Relaxed structures: Fm-3m Cu(111) on Fm-3m K2Se(111)

19 cells of Cu(111) on 4 of K2Se(111), with [2-53] along [10-1]; the film is strained by −1.8% and −1.8% in the plane and +1.3% along its normal. The learned potential PET-MAD placed the film on the substrate, for up to three pairs of terminations. DFT then relaxed up to 6 Å on each side of the interface, with the rest of the substrate held and the rest of the film rigid, and the same atoms of each slab alone.

The interface (Cu114K40Se20), relaxed in r2SCAN+rVV10:
174
Lattice="10.7991 0 0 -5.3996 9.3523 0 0 0 44.8" pbc="T T F"
K 2.698 1.564 6.872
K 8.097 1.564 6.872
K -0.002 6.24 6.872
K 5.398 6.24 6.872
Se 0 3.121 7.948
Se 5.4 3.121 7.948
Se -2.699 7.797 7.948
Se 2.7 7.797 7.948
K 0.006 0.008 9.079
K 5.405 0.008 9.079
K -2.694 4.685 9.079
K 2.705 4.685 9.079
K 0 3.117 11.267
K 5.4 3.117 11.267
K -2.7 7.794 11.267
K 2.7 7.794 11.267
Se 0 0 12.369
Se 5.4 0 12.369
Se -2.7 4.676 12.369
Se 2.7 4.676 12.369
K 2.7 1.559 13.471
K 8.099 1.559 13.471
K 0 6.235 13.471
K 5.4 6.235 13.471
K 0 0 15.675
K 5.4 0 15.675
K -2.7 4.676 15.675
K 2.7 4.676 15.675
Se 2.7 1.559 16.778
Se 8.099 1.559 16.778
Se 0 6.235 16.778
Se 5.4 6.235 16.778
K 0 3.117 17.88
K 5.4 3.117 17.88
K -2.7 7.794 17.88
K 2.7 7.794 17.88
K 2.7 1.559 20.084
K 8.099 1.559 20.084
K 0 6.235 20.084
K 5.4 6.235 20.084
Se 0 3.117 21.186
Se 5.4 3.117 21.186
Se -2.7 7.794 21.186
Se 2.7 7.794 21.186
K 5.4 0.002 21.846
K 0.001 0.001 22.012
K -2.7 4.678 22.01
K 2.702 4.678 22.01
K 5.4 3.128 24.637
K -2.689 7.806 24.641
K 2.703 7.815 24.631
K 0.005 3.132 24.696
Se 5.406 0.015 24.881
K 2.713 1.561 24.858
K 8.091 1.574 24.862
K 5.407 6.248 24.893
K 0.014 6.262 24.856
Se 0.004 0.013 25.178
Se -2.694 4.693 25.173
Se 2.707 4.692 25.176
Cu 5.422 0.036 27.414
Cu 9.681 0.528 27.586
Cu 2.867 3.478 27.581
Cu 7.125 3.966 27.561
Cu -1.682 5.455 27.589
Cu 2.574 5.949 27.57
Cu -4.233 8.9 27.572
Cu 0.876 2.007 27.738
Cu 5.141 2.495 27.743
Cu -1.398 2.988 27.737
Cu 0.589 4.466 27.736
Cu 4.863 4.956 27.746
Cu 6.84 6.445 27.744
Cu 4.564 7.413 27.738
Cu -1.966 7.919 27.74
Cu 2.29 8.404 27.743
Cu 3.159 1.021 27.781
Cu 7.408 1.503 27.78
Cu 0.302 6.933 27.776
Cu 5.964 1.326 29.749
Cu 5.714 3.811 29.745
Cu 3.405 4.792 29.734
Cu 7.692 5.274 29.735
Cu 3.129 7.235 29.741
Cu -3.413 7.764 29.742
Cu 5.13 8.745 29.736
Cu 8.273 0.358 29.76
Cu 1.706 0.842 29.764
Cu -0.563 1.829 29.751
Cu 3.696 2.355 29.756
Cu 7.959 2.841 29.761
Cu 1.442 3.317 29.756
Cu -0.849 4.311 29.753
Cu 1.164 5.777 29.764
Cu 5.409 6.271 29.777
Cu -1.141 6.747 29.755
Cu 0.849 8.263 29.75
Cu -1.385 9.223 29.757
Cu 6.828 0.19 31.822
Cu 0.284 0.681 31.831
Cu 4.546 1.176 31.823
Cu 8.811 1.667 31.82
Cu 2.275 2.154 31.821
Cu 6.537 2.645 31.815
Cu 0.003 3.141 31.808
Cu 4.27 3.638 31.813
Cu -2.269 4.128 31.83
Cu 1.992 4.616 31.83
Cu 6.257 5.109 31.82
Cu -0.279 5.603 31.821
Cu 3.98 6.092 31.82
Cu -2.56 6.588 31.812
Cu 1.707 7.084 31.814
Cu 5.97 7.574 31.82
Cu -0.567 8.058 31.822
Cu 3.698 8.549 31.812
Cu -2.835 9.046 31.816
Cu 5.414 0.027 33.897
Cu 9.677 0.519 33.897
Cu 3.141 1.011 33.897
Cu 7.404 1.504 33.897
Cu 0.867 1.996 33.897
Cu 5.13 2.488 33.897
Cu -1.406 2.98 33.897
Cu 2.857 3.473 33.897
Cu 7.12 3.965 33.897
Cu 0.583 4.457 33.897
Cu 4.846 4.949 33.897
Cu -1.69 5.441 33.897
Cu 2.572 5.934 33.897
Cu 6.835 6.426 33.897
Cu 0.299 6.918 33.897
Cu 4.562 7.41 33.897
Cu -1.975 7.902 33.897
Cu 2.288 8.395 33.897
Cu -4.248 8.887 33.897
Cu 8.26 0.349 35.951
Cu 1.724 0.841 35.951
Cu 5.987 1.333 35.951
Cu -0.55 1.825 35.951
Cu 3.713 2.318 35.951
Cu 7.976 2.81 35.951
Cu 1.44 3.302 35.951
Cu 5.703 3.794 35.951
Cu -0.834 4.287 35.951
Cu 3.429 4.779 35.951
Cu 7.692 5.271 35.951
Cu 1.156 5.763 35.951
Cu 5.418 6.256 35.951
Cu -1.118 6.748 35.951
Cu 3.145 7.24 35.951
Cu -3.391 7.732 35.951
Cu 0.871 8.225 35.951
Cu 5.134 8.717 35.951
Cu -1.402 9.209 35.951
Cu 6.839 0.186 38.007
Cu 0.303 0.678 38.007
Cu 4.566 1.17 38.007
Cu 8.829 1.662 38.007
Cu 2.292 2.155 38.007
Cu 6.555 2.647 38.007
Cu 0.019 3.139 38.007
Cu 4.282 3.631 38.007
Cu -2.255 4.123 38.007
Cu 2.008 4.616 38.007
Cu 6.271 5.108 38.007
Cu -0.265 5.6 38.007
Cu 3.997 6.092 38.007
Cu -2.539 6.585 38.007
Cu 1.724 7.077 38.007
Cu 5.987 7.569 38.007
Cu -0.55 8.061 38.007
Cu 3.713 8.554 38.007
Cu -2.823 9.046 38.007

The strained slab of Fm-3m Cu(111) alone (Cu114), relaxed in r2SCAN+rVV10:
114
Lattice="10.7991 0 0 -5.3996 9.3523 0 0 0 24" pbc="T T F"
Cu 5.416 0.042 6.827
Cu 9.679 0.534 6.828
Cu 3.143 1.026 6.827
Cu 7.405 1.518 6.827
Cu 0.869 2.011 6.827
Cu 5.132 2.503 6.827
Cu -1.404 2.995 6.827
Cu 2.858 3.487 6.827
Cu 7.121 3.98 6.827
Cu 0.585 4.472 6.827
Cu 4.848 4.964 6.827
Cu -1.689 5.456 6.827
Cu 2.574 5.948 6.827
Cu 6.837 6.441 6.827
Cu 0.301 6.933 6.827
Cu 4.564 7.425 6.827
Cu -1.973 7.918 6.827
Cu 2.29 8.409 6.828
Cu -4.246 8.902 6.827
Cu 8.251 0.371 8.891
Cu 1.715 0.864 8.889
Cu 5.978 1.355 8.89
Cu -0.558 1.848 8.89
Cu 3.705 2.34 8.89
Cu 7.968 2.832 8.889
Cu 1.431 3.325 8.89
Cu 5.694 3.816 8.89
Cu -0.842 4.309 8.89
Cu 3.421 4.801 8.89
Cu 7.683 5.293 8.889
Cu 1.147 5.786 8.89
Cu 5.41 6.277 8.89
Cu -1.127 6.77 8.889
Cu 3.137 7.262 8.89
Cu -3.4 7.755 8.89
Cu 0.863 8.247 8.89
Cu 5.126 8.739 8.89
Cu -1.411 9.231 8.89
Cu 6.825 0.196 10.957
Cu 0.289 0.689 10.956
Cu 4.552 1.181 10.956
Cu 8.815 1.673 10.956
Cu 2.278 2.166 10.956
Cu 6.541 2.657 10.956
Cu 0.005 3.15 10.956
Cu 4.268 3.642 10.956
Cu -2.269 4.134 10.956
Cu 1.994 4.627 10.956
Cu 6.257 5.119 10.956
Cu -0.28 5.611 10.956
Cu 3.983 6.103 10.956
Cu -2.553 6.596 10.956
Cu 1.71 7.088 10.956
Cu 5.972 7.58 10.956
Cu -0.564 8.072 10.956
Cu 3.699 8.564 10.956
Cu -2.837 9.057 10.956
Cu 5.409 0.035 13.028
Cu 9.672 0.527 13.028
Cu 3.135 1.02 13.028
Cu 7.398 1.512 13.028
Cu 0.862 2.004 13.028
Cu 5.125 2.496 13.028
Cu -1.411 2.988 13.028
Cu 2.851 3.481 13.028
Cu 7.114 3.973 13.028
Cu 0.578 4.465 13.028
Cu 4.841 4.957 13.028
Cu -1.696 5.449 13.028
Cu 2.567 5.942 13.028
Cu 6.83 6.434 13.028
Cu 0.294 6.926 13.028
Cu 4.556 7.418 13.028
Cu -1.98 7.911 13.028
Cu 2.283 8.403 13.028
Cu -4.253 8.895 13.028
Cu 8.255 0.357 15.082
Cu 1.719 0.849 15.082
Cu 5.981 1.341 15.082
Cu -0.555 1.834 15.082
Cu 3.708 2.326 15.082
Cu 7.971 2.818 15.082
Cu 1.434 3.31 15.082
Cu 5.697 3.803 15.082
Cu -0.839 4.295 15.082
Cu 3.424 4.787 15.082
Cu 7.686 5.279 15.082
Cu 1.15 5.771 15.082
Cu 5.413 6.264 15.082
Cu -1.123 6.756 15.082
Cu 3.139 7.248 15.082
Cu -3.397 7.74 15.082
Cu 0.866 8.233 15.082
Cu 5.129 8.725 15.082
Cu -1.408 9.217 15.082
Cu 6.834 0.194 17.138
Cu 0.298 0.686 17.138
Cu 4.56 1.178 17.138
Cu 8.823 1.671 17.138
Cu 2.287 2.163 17.138
Cu 6.55 2.655 17.138
Cu 0.013 3.147 17.138
Cu 4.276 3.639 17.138
Cu -2.26 4.132 17.138
Cu 2.003 4.624 17.138
Cu 6.266 5.116 17.138
Cu -0.271 5.608 17.138
Cu 3.992 6.101 17.138
Cu -2.544 6.593 17.138
Cu 1.719 7.085 17.138
Cu 5.981 7.577 17.138
Cu -0.555 8.069 17.138
Cu 3.708 8.562 17.138
Cu -2.829 9.054 17.138
